Relaxed structures: Pnma SnS(100) on Fd-3m Ge(111)

3 cells of SnS(100) on 4 of Ge(111), with [010] along [10-1]; the film is strained by +4.4% and +1.0% in the plane and −1.9% along its normal. The learned potential PET-MAD placed the film on the substrate, for up to three pairs of terminations. DFT then relaxed up to 6 Å on each side of the interface, with the rest of the substrate held and the rest of the film rigid, and the same atoms of each slab alone.

The interface (56 Ge, 4 H, 24 S and 24 Sn atoms), relaxed in r2SCAN+rVV10:
108
Lattice="4.0008 0 0 0 13.8592 0 0 0 57.6" pbc="T T F"
H 2.011 1.156 6.672
H 0.011 4.621 6.672
H 2.011 8.085 6.672
H 0.011 11.55 6.672
Ge 2.009 1.157 8.214
Ge 0.009 4.622 8.214
Ge 2.009 8.086 8.214
Ge 0.009 11.551 8.214
Ge 0.008 2.312 8.993
Ge 2.008 5.776 8.993
Ge 0.008 9.241 8.993
Ge 2.008 12.706 8.993
Ge 0.007 2.311 11.438
Ge 2.008 5.775 11.438
Ge 0.007 9.24 11.438
Ge 2.008 12.705 11.438
Ge 0.007 0 12.26
Ge 2.007 3.465 12.26
Ge 0.007 6.93 12.26
Ge 2.007 10.395 12.26
Ge 0 0 14.709
Ge 2 3.465 14.709
Ge 0 6.93 14.709
Ge 2 10.394 14.709
Ge 2 1.155 15.526
Ge 0 4.62 15.526
Ge 2 8.085 15.526
Ge 0 11.549 15.526
Ge 2 1.155 17.976
Ge 0 4.62 17.976
Ge 2 8.085 17.976
Ge 0 11.549 17.976
Ge 0 2.31 18.793
Ge 2 5.775 18.793
Ge 0 9.239 18.793
Ge 2 12.704 18.793
Ge 0 2.31 21.243
Ge 2 5.775 21.243
Ge 0 9.239 21.243
Ge 2 12.704 21.243
Ge 0 0 22.059
Ge 2 3.465 22.059
Ge 0 6.93 22.059
Ge 2 10.394 22.059
Ge 3.998 0 24.515
Ge 2.003 3.465 24.546
Ge 4 6.891 24.496
Ge 2.001 10.415 24.501
Ge 1.999 8.087 25.212
Ge 1.998 1.146 25.343
Ge 0.003 4.619 25.425
Ge 0.001 11.54 25.352
Ge 2.012 8.099 27.634
Ge 2.003 1.142 27.778
Ge 3.971 11.634 27.824
Ge 0.002 4.573 27.931
Ge 0.014 9.24 28.438
Ge 2.003 5.872 28.617
Ge 0.002 2.219 28.701
Ge 1.967 12.747 28.769
S 1.972 6.502 30.865
Sn 3.842 8.38 31.013
Sn 3.448 12.658 31.175
Sn 0.075 2.839 31.381
S 2.037 10.349 31.575
S 2.08 1.157 31.927
S 0.026 8.11 33.525
Sn 2.033 9.832 34.09
S 3.927 12.715 34.123
S 3.945 3.344 34.415
Sn 1.948 0.499 34.554
Sn 1.943 4.892 34.902
Sn 3.946 1.934 37.036
Sn 3.946 6.554 37.036
Sn 3.946 11.174 37.036
S 1.943 3.629 37.392
S 1.943 8.249 37.392
S 1.943 12.869 37.392
S 3.942 1.315 39.609
S 3.942 5.934 39.609
S 3.942 10.554 39.609
Sn 1.941 4.239 39.965
Sn 1.941 8.859 39.965
Sn 1.941 13.479 39.965
Sn 3.938 2.968 42.512
Sn 3.938 7.588 42.512
Sn 3.938 12.207 42.512
S 1.939 1.274 42.876
S 1.939 5.894 42.876
S 1.939 10.514 42.876
S 3.941 3.584 45.083
S 3.941 8.203 45.083
S 3.941 12.823 45.083
Sn 1.941 0.657 45.446
Sn 1.941 5.277 45.446
Sn 1.941 9.897 45.446
Sn 3.937 1.903 48.034
Sn 3.937 6.523 48.034
Sn 3.937 11.142 48.034
S 1.935 3.613 48.383
S 1.935 8.233 48.383
S 1.935 12.853 48.383
S 3.938 1.292 50.569
S 3.938 5.912 50.569
S 3.938 10.532 50.569
Sn 1.936 4.195 50.921
Sn 1.936 8.815 50.921
Sn 1.936 13.434 50.921

The strained slab of Pnma SnS(100) alone (24 S and 24 Sn atoms), relaxed in r2SCAN+rVV10:
48
Lattice="4.0008 0 0 0 13.8592 0 0 0 33.6" pbc="T T F"
Sn 3.953 2.988 7.13
Sn 3.953 7.607 7.127
Sn 3.953 12.226 7.13
S 1.953 1.277 7.477
S 1.952 5.896 7.476
S 1.953 10.515 7.476
S 3.953 3.573 9.658
S 3.953 8.194 9.655
S 3.953 12.814 9.657
Sn 1.953 0.67 10.016
Sn 1.953 5.288 10.016
Sn 1.953 9.909 10.015
Sn 3.957 1.921 12.602
Sn 3.957 6.54 12.602
Sn 3.957 11.16 12.602
S 1.954 3.616 12.958
S 1.954 8.236 12.958
S 1.954 12.855 12.958
S 3.952 1.301 15.174
S 3.952 5.921 15.174
S 3.952 10.541 15.174
Sn 1.952 4.226 15.531
Sn 1.952 8.845 15.531
Sn 1.952 13.465 15.531
Sn 3.948 2.954 18.078
Sn 3.948 7.574 18.078
Sn 3.948 12.194 18.078
S 1.95 1.261 18.441
S 1.95 5.88 18.441
S 1.95 10.5 18.441
S 3.952 3.57 20.649
S 3.952 8.19 20.649
S 3.952 12.81 20.649
Sn 1.952 0.644 21.012
Sn 1.952 5.263 21.012
Sn 1.952 9.883 21.012
Sn 3.948 1.889 23.6
Sn 3.948 6.509 23.6
Sn 3.948 11.129 23.6
S 1.946 3.6 23.949
S 1.946 8.219 23.949
S 1.946 12.839 23.949
S 3.949 1.279 26.135
S 3.949 5.898 26.135
S 3.949 10.518 26.135
Sn 1.947 4.181 26.487
Sn 1.947 8.801 26.487
Sn 1.947 13.421 26.487
